Relaxed structures: F-43m ZnS(110) on P-3m1 Mg3Nb6O11(11-20)

4 cells of ZnS(110) on 1 of Mg3Nb6O11(11-20), with [1-10] along [0001]; the film is strained by −2.0% and −2.7% in the plane and +2.1% along its normal. The learned potential PET-MAD placed the film on the substrate, for up to three pairs of terminations. DFT then relaxed up to 6 Å on each side of the interface, with the rest of the substrate held and the rest of the film rigid, and the same atoms of each slab alone.

The interface (24 Mg, 48 Nb, 88 O, 40 S and 40 Zn atoms), relaxed in r2SCAN+rVV10:
240
Lattice="7.4452 0 0 0 10.4464 0 0 0 57.6" pbc="T T F"
O 3.658 7.537 7.173
O 6.108 5.948 7.397
Nb 2.503 5.977 7.408
O 1.209 4.414 7.458
Nb 4.928 4.416 7.483
Nb 4.832 6.92 8.628
O 1.42 1.797 8.803
O 6.13 3.493 8.791
Nb 2.464 3.58 8.766
Mg 7.411 5.221 8.813
O 1.257 6.822 8.775
O 6.076 8.611 8.88
O 3.76 0.022 8.961
Mg 0.495 8.549 9.047
Mg 7.008 1.827 9.065
O 1.292 4.392 10.222
Nb 4.828 4.425 10.16
Nb 2.607 6.022 10.17
O 6.141 6.022 10.169
Nb 2.61 0.809 10.303
O 3.705 2.615 10.318
O 3.736 7.825 10.269
Nb 4.866 9.627 10.321
O 6.185 0.785 10.424
O 1.282 9.648 10.395
O 1.264 1.629 11.807
Nb 4.85 1.601 11.814
Mg 0.564 3.468 11.846
O 6.044 3.484 11.779
O 3.733 5.238 11.789
Mg 6.85 6.945 11.789
O 1.388 6.967 11.768
Nb 2.601 8.847 11.812
O 6.181 8.809 11.826
Mg 0.005 10.434 11.837
Nb 2.581 0.807 13.199
O 6.161 0.816 13.214
O 1.284 9.631 13.214
Nb 4.864 9.64 13.199
O 3.723 2.612 13.309
O 3.723 7.835 13.309
O 1.284 4.408 13.405
Nb 4.864 4.416 13.42
Nb 2.581 6.03 13.42
O 6.161 6.039 13.405
O 3.723 0 14.817
O 1.393 1.741 14.817
Mg 6.878 1.741 14.817
Nb 2.581 3.61 14.817
O 6.161 3.592 14.817
Mg 0 5.223 14.817
Nb 4.864 6.837 14.817
O 1.284 6.854 14.817
Mg 0.567 8.705 14.817
O 6.053 8.705 14.817
O 1.284 4.408 16.23
Nb 4.864 4.416 16.215
Nb 2.581 6.03 16.215
O 6.161 6.039 16.23
O 3.723 2.612 16.325
O 3.723 7.835 16.325
Nb 2.581 0.807 16.435
O 6.161 0.816 16.42
O 1.284 9.631 16.42
Nb 4.864 9.64 16.435
Mg 0 0 17.833
O 1.284 1.631 17.833
Nb 4.864 1.614 17.833
Mg 0.567 3.482 17.833
O 6.053 3.482 17.833
O 3.723 5.223 17.833
O 1.393 6.964 17.833
Mg 6.878 6.964 17.833
Nb 2.581 8.833 17.833
O 6.161 8.815 17.833
Nb 2.581 0.807 19.23
O 6.161 0.816 19.245
O 1.284 9.631 19.245
Nb 4.864 9.64 19.23
O 3.723 2.612 19.341
O 3.723 7.835 19.341
O 1.284 4.408 19.436
O 6.161 6.039 19.436
Nb 4.864 4.416 19.451
Nb 2.581 6.03 19.451
O 3.723 0 20.848
O 1.393 1.741 20.848
Mg 6.878 1.741 20.848
Nb 2.581 3.61 20.848
O 6.161 3.592 20.848
Mg 0 5.223 20.848
Nb 4.864 6.837 20.848
O 1.284 6.854 20.848
Mg 0.567 8.705 20.848
O 6.053 8.705 20.848
Nb 4.864 4.416 22.246
Nb 2.581 6.03 22.246
O 1.284 4.408 22.261
O 6.161 6.039 22.261
O 3.723 2.612 22.356
O 3.723 7.835 22.356
Nb 2.581 0.807 22.466
O 6.161 0.816 22.451
O 1.284 9.631 22.451
Nb 4.864 9.64 22.466
Mg 0 0 23.864
O 1.284 1.631 23.864
Nb 4.864 1.614 23.864
Mg 0.567 3.482 23.864
O 6.053 3.482 23.864
O 3.723 5.223 23.864
O 1.393 6.964 23.864
Mg 6.878 6.964 23.864
Nb 2.581 8.833 23.864
O 6.161 8.815 23.864
Nb 2.581 0.807 25.261
O 6.161 0.816 25.276
O 1.284 9.631 25.276
Nb 4.864 9.64 25.261
O 3.723 2.612 25.372
O 3.723 7.835 25.372
O 1.284 4.408 25.467
Nb 4.864 4.416 25.482
Nb 2.581 6.03 25.482
O 6.161 6.039 25.467
O 6.168 3.597 26.829
O 6.059 8.65 26.832
O 1.399 1.746 26.884
Mg 6.86 1.745 26.903
Nb 2.588 3.618 26.891
Mg 7.443 5.207 26.89
O 1.275 6.841 26.862
Nb 4.874 6.816 26.871
Mg 0.58 8.672 26.858
O 3.722 10.412 26.862
O 3.705 2.554 28.341
O 1.268 4.398 28.344
Nb 2.562 6.012 28.345
O 6.161 5.998 28.322
O 3.707 7.8 28.342
O 6.153 0.652 28.394
Nb 4.868 4.347 28.363
O 1.311 9.63 28.41
Nb 2.57 0.785 28.464
Nb 4.896 9.512 28.456
O 6.019 3.178 29.547
O 3.826 5.323 29.769
O 1.428 7.05 29.787
Mg 0.007 10.375 29.843
Nb 4.857 1.497 29.878
O 1.295 1.617 29.89
Mg 0.434 3.409 29.883
Mg 6.953 6.882 29.927
O 6.188 8.702 29.867
Nb 2.582 8.811 29.88
O 6.146 0.724 31.113
O 1.3 9.568 31.167
Nb 2.6 0.822 31.277
Zn 3.732 6.69 31.333
O 3.85 2.365 31.447
Nb 4.991 9.548 31.391
S 6.919 4.683 31.996
Zn 4.918 3.535 32.621
S 3.163 5.034 32.924
Zn 1.274 8.973 33.132
Zn 1.206 3.945 33.206
S 3.378 9.954 33.262
S 6.578 9.465 33.377
S 1.25 2.205 34.705
S 5.096 2.374 34.722
Zn 6.768 0.781 34.768
S 1.336 7.347 34.873
S 4.909 7.38 34.892
Zn 3.27 1.028 34.983
Zn 3.192 5.986 35.04
Zn 6.802 6.349 35.215
Zn 1.264 3.346 36.779
Zn 5.027 3.424 36.801
S 6.896 4.751 36.83
Zn 1.274 8.69 36.798
Zn 5 8.655 36.775
S 3.143 10.063 36.816
S 6.857 10.053 36.816
S 3.117 4.679 36.889
Zn 3.143 0.828 38.756
Zn 6.865 0.828 38.756
S 1.281 2.173 38.755
S 5.004 2.173 38.755
Zn 3.143 6.051 38.756
Zn 6.865 6.051 38.756
S 1.281 7.396 38.755
S 5.004 7.396 38.755
Zn 1.281 3.439 40.694
Zn 5.004 3.439 40.694
S 3.142 4.784 40.693
S 6.865 4.784 40.693
Zn 1.281 8.662 40.694
Zn 5.004 8.662 40.694
S 3.142 10.008 40.693
S 6.865 10.008 40.693
Zn 3.143 0.828 42.632
Zn 6.865 0.828 42.632
S 1.281 2.173 42.631
S 5.004 2.173 42.631
Zn 3.143 6.051 42.632
Zn 6.865 6.051 42.632
S 1.281 7.396 42.631
S 5.004 7.396 42.631
Zn 1.281 3.439 44.569
Zn 5.004 3.439 44.569
S 3.142 4.784 44.569
S 6.865 4.784 44.569
Zn 1.281 8.662 44.569
Zn 5.004 8.662 44.569
S 3.142 10.008 44.569
S 6.865 10.008 44.569
Zn 3.142 0.84 46.475
Zn 6.864 0.84 46.475
S 1.28 2.194 46.529
S 5.003 2.194 46.529
Zn 3.142 6.063 46.475
Zn 6.864 6.063 46.475
S 1.28 7.417 46.529
S 5.003 7.417 46.529
S 3.141 4.779 48.407
S 6.863 4.779 48.407
S 3.141 10.002 48.407
S 6.863 10.002 48.407
Zn 1.28 3.423 48.531
Zn 5.003 3.423 48.531
Zn 1.28 8.646 48.531
Zn 5.003 8.646 48.531
Zn 3.136 1.203 49.946
Zn 6.859 1.203 49.946
Zn 3.136 6.426 49.946
Zn 6.859 6.426 49.946
S 1.276 2.28 50.53
S 4.999 2.28 50.53
S 1.276 7.503 50.53
S 4.999 7.503 50.53

The strained slab of F-43m ZnS(110) alone (40 S and 40 Zn atoms), relaxed in r2SCAN+rVV10:
80
Lattice="7.4452 0 0 0 10.4464 0 0 0 32" pbc="T T F"
S 3.083 4.804 7.131
S 6.805 4.805 7.131
S 3.084 10.027 7.132
S 6.806 10.027 7.131
Zn 1.22 3.732 7.717
Zn 4.944 3.731 7.717
Zn 1.221 8.954 7.717
Zn 4.944 8.954 7.716
Zn 3.086 0.725 9.131
Zn 6.809 0.725 9.131
Zn 3.087 5.948 9.131
Zn 6.81 5.948 9.131
S 1.225 2.081 9.258
S 4.947 2.08 9.258
S 1.226 7.305 9.258
S 4.949 7.303 9.258
S 3.087 4.718 11.135
S 6.81 4.718 11.135
S 3.087 9.941 11.136
S 6.81 9.941 11.135
Zn 1.226 3.365 11.188
Zn 4.949 3.365 11.188
Zn 1.226 8.589 11.188
Zn 4.949 8.588 11.188
Zn 3.088 0.737 13.095
Zn 6.811 0.737 13.095
S 1.226 2.082 13.094
S 4.949 2.082 13.094
Zn 3.088 5.96 13.095
Zn 6.811 5.96 13.095
S 1.226 7.305 13.094
S 4.949 7.305 13.094
Zn 1.227 3.349 15.033
Zn 4.949 3.349 15.033
S 3.087 4.694 15.032
S 6.81 4.694 15.032
Zn 1.227 8.572 15.033
Zn 4.949 8.572 15.033
S 3.087 9.917 15.032
S 6.81 9.917 15.032
Zn 3.088 0.737 16.97
Zn 6.811 0.737 16.97
S 1.226 2.082 16.97
S 4.949 2.082 16.97
Zn 3.088 5.96 16.97
Zn 6.811 5.96 16.97
S 1.226 7.305 16.97
S 4.949 7.305 16.97
Zn 1.227 3.349 18.908
Zn 4.949 3.349 18.908
S 3.087 4.694 18.907
S 6.81 4.694 18.907
Zn 1.227 8.572 18.908
Zn 4.949 8.572 18.908
S 3.087 9.917 18.907
S 6.81 9.917 18.907
Zn 3.087 0.749 20.814
Zn 6.81 0.749 20.814
Zn 3.087 5.973 20.814
Zn 6.81 5.973 20.814
S 1.226 2.103 20.868
S 4.948 2.103 20.868
S 1.226 7.326 20.868
S 4.948 7.326 20.868
S 3.086 4.688 22.745
S 6.808 4.688 22.745
S 3.086 9.911 22.745
S 6.808 9.911 22.745
Zn 1.225 3.333 22.87
Zn 4.948 3.333 22.87
Zn 1.225 8.556 22.87
Zn 4.948 8.556 22.87
Zn 3.082 1.113 24.285
Zn 6.804 1.113 24.285
Zn 3.082 6.336 24.285
Zn 6.804 6.336 24.285
S 1.221 2.19 24.869
S 4.944 2.19 24.869
S 1.221 7.413 24.869
S 4.944 7.413 24.869

The interface (24 Mg, 48 Nb, 88 O, 40 S and 40 Zn atoms), relaxed in r2SCAN+rVV10:
240
Lattice="7.4452 0 0 0 10.4464 0 0 0 57.6" pbc="T T F"
O 3.36 2.787 7.12
O 1.519 9.88 7.152
O 5.851 6.064 7.342
Nb 2.561 0.895 7.548
Nb 4.476 4.547 7.552
O 1.063 1.83 8.531
Mg 0.649 8.715 8.52
O 6.064 3.672 8.554
Mg 7.358 5.335 8.636
O 1.22 6.824 8.649
O 3.892 0.141 8.712
Mg 6.628 1.854 8.798
O 6.133 8.717 8.771
Nb 5.04 6.979 8.865
Nb 2.539 3.366 8.952
Nb 2.537 6.091 9.871
O 1.142 4.41 9.962
O 3.629 7.898 10.084
Nb 4.819 4.478 10.162
O 6.176 6.076 10.179
Nb 2.508 0.838 10.26
O 6.153 0.839 10.333
Nb 4.882 9.645 10.267
O 1.285 9.654 10.259
O 3.724 2.655 10.36
O 1.466 6.941 11.636
O 1.283 1.658 11.698
Mg 0.563 3.521 11.71
O 6.056 3.477 11.696
O 3.673 5.275 11.7
O 6.172 8.821 11.715
Nb 2.594 8.85 11.693
Mg 0.002 10.436 11.712
Nb 4.865 1.597 11.771
Mg 6.956 7.014 11.765
Nb 2.581 0.807 13.11
O 6.161 0.816 13.125
O 1.284 9.631 13.125
Nb 4.864 9.64 13.11
O 3.723 2.612 13.22
O 3.723 7.835 13.22
O 1.284 4.408 13.315
Nb 4.864 4.416 13.33
Nb 2.581 6.03 13.33
O 6.161 6.039 13.315
O 3.723 0 14.728
O 1.393 1.741 14.728
Mg 6.878 1.741 14.728
Nb 2.581 3.61 14.728
O 6.161 3.592 14.728
Mg 0 5.223 14.728
Nb 4.864 6.837 14.728
O 1.284 6.854 14.728
Mg 0.567 8.705 14.728
O 6.053 8.705 14.728
O 1.284 4.408 16.14
Nb 4.864 4.416 16.125
Nb 2.581 6.03 16.125
O 6.161 6.039 16.14
O 3.723 2.612 16.235
O 3.723 7.835 16.235
Nb 2.581 0.807 16.346
O 6.161 0.816 16.331
O 1.284 9.631 16.331
Nb 4.864 9.64 16.346
Mg 0 0 17.743
O 1.284 1.631 17.743
Nb 4.864 1.614 17.743
Mg 0.567 3.482 17.743
O 6.053 3.482 17.743
O 3.723 5.223 17.743
O 1.393 6.964 17.743
Mg 6.878 6.964 17.743
Nb 2.581 8.833 17.743
O 6.161 8.815 17.743
Nb 2.581 0.807 19.141
Nb 4.864 9.64 19.141
O 6.161 0.816 19.156
O 1.284 9.631 19.156
O 3.723 2.612 19.251
O 1.284 4.408 19.346
O 6.161 6.039 19.346
O 3.723 7.835 19.251
Nb 4.864 4.416 19.361
Nb 2.581 6.03 19.361
O 3.723 0 20.759
O 1.393 1.741 20.759
Mg 6.878 1.741 20.759
Nb 2.581 3.61 20.759
O 6.161 3.592 20.759
Mg 0 5.223 20.759
Nb 4.864 6.837 20.759
O 1.284 6.854 20.759
Mg 0.567 8.705 20.759
O 6.053 8.705 20.759
O 1.284 4.408 22.171
Nb 4.864 4.416 22.156
Nb 2.581 6.03 22.156
O 6.161 6.039 22.171
O 3.723 2.612 22.267
O 3.723 7.835 22.267
Nb 2.581 0.807 22.377
O 6.161 0.816 22.362
O 1.284 9.631 22.362
Nb 4.864 9.64 22.377
Mg 0 0 23.774
O 1.284 1.631 23.774
Nb 4.864 1.614 23.774
Mg 0.567 3.482 23.774
O 6.053 3.482 23.774
O 3.723 5.223 23.774
O 1.393 6.964 23.774
Mg 6.878 6.964 23.774
Nb 2.581 8.833 23.774
O 6.161 8.815 23.774
Nb 2.581 0.807 25.172
O 6.161 0.816 25.187
O 1.284 9.631 25.187
Nb 4.864 9.64 25.172
O 3.723 2.612 25.282
O 3.723 7.835 25.282
O 1.284 4.408 25.378
Nb 4.864 4.416 25.393
Nb 2.581 6.03 25.393
O 6.161 6.039 25.378
Mg 6.956 1.793 26.706
O 6.057 8.674 26.746
O 1.462 1.718 26.823
Nb 2.585 3.61 26.798
O 6.158 3.61 26.798
Mg 7.443 5.226 26.818
Nb 4.879 6.83 26.768
O 1.275 6.866 26.792
Mg 0.558 8.723 26.789
O 3.673 10.441 26.756
O 6.212 0.782 28.22
O 1.296 4.392 28.228
Nb 2.566 6.027 28.185
O 3.655 2.676 28.347
Nb 4.88 4.456 28.259
O 6.166 6.093 28.262
O 3.773 7.78 28.273
Nb 4.854 9.646 28.331
Nb 2.581 0.786 28.547
O 1.199 9.544 28.516
Nb 5.045 1.702 29.506
Nb 2.633 8.723 29.629
O 1.264 1.53 29.734
O 6.104 3.492 29.701
Mg 7.422 0.079 29.842
Mg 0.587 3.312 29.798
O 3.71 5.246 29.788
O 6.136 8.921 29.759
Mg 6.812 7.088 29.897
O 1.356 6.709 30.042
O 6.053 1.018 31.005
Nb 4.696 9.85 31.064
Nb 2.401 5.517 31.253
O 1.784 3.811 31.408
O 3.133 8.57 31.516
Zn 6.212 7.959 32.665
S 4.221 5.998 32.813
S 0.708 0.652 32.91
Zn 2.213 2.318 32.975
S 0.696 6.377 32.958
S 4.097 0.941 33.071
Zn 6.216 1.764 33.075
Zn 2.632 7.705 33.218
S 6.221 3.517 34.717
Zn 4.311 4.814 34.83
Zn 0.579 4.987 34.828
S 2.394 3.569 34.895
S 6.162 8.765 34.929
Zn 0.598 10.11 34.965
Zn 4.345 10.172 35.029
S 2.501 8.817 35.128
Zn 2.443 2.304 36.843
Zn 6.212 2.384 36.782
S 0.575 6.142 36.841
S 4.351 6.09 36.795
S 0.584 0.969 36.867
S 4.349 1.028 36.904
Zn 2.48 7.408 36.933
Zn 6.169 7.511 36.852
S 2.47 3.558 38.789
S 6.192 3.558 38.789
Zn 0.609 4.903 38.789
Zn 4.331 4.903 38.789
S 2.47 8.782 38.789
S 6.192 8.782 38.789
Zn 0.609 10.127 38.789
Zn 4.331 10.127 38.789
S 0.608 0.947 40.726
S 4.331 0.947 40.726
Zn 2.47 2.292 40.727
Zn 6.193 2.292 40.727
S 0.608 6.17 40.726
S 4.331 6.17 40.726
Zn 2.47 7.515 40.727
Zn 6.193 7.515 40.727
S 2.47 3.558 42.664
S 6.192 3.558 42.664
Zn 0.609 4.903 42.665
Zn 4.331 4.903 42.665
S 2.47 8.782 42.664
S 6.192 8.782 42.664
Zn 0.609 10.127 42.665
Zn 4.331 10.127 42.665
S 0.608 0.947 44.602
S 4.331 0.947 44.602
Zn 2.47 2.292 44.603
Zn 6.193 2.292 44.603
S 0.608 6.17 44.602
S 4.331 6.17 44.602
Zn 2.47 7.515 44.603
Zn 6.193 7.515 44.603
Zn 0.608 4.891 46.508
Zn 4.33 4.891 46.508
Zn 0.608 10.114 46.508
Zn 4.33 10.114 46.508
S 2.469 3.537 46.562
S 6.191 3.537 46.562
S 2.469 8.761 46.562
S 6.191 8.761 46.562
S 0.607 0.953 48.44
S 4.329 0.953 48.44
S 0.607 6.176 48.44
S 4.329 6.176 48.44
Zn 2.469 2.308 48.564
Zn 6.191 2.308 48.564
Zn 2.469 7.531 48.564
Zn 6.191 7.531 48.564
Zn 0.602 4.528 49.98
Zn 4.325 4.528 49.98
Zn 0.602 9.751 49.98
Zn 4.325 9.751 49.98
S 2.465 3.451 50.563
S 6.187 3.451 50.563
S 2.465 8.674 50.563
S 6.187 8.674 50.563
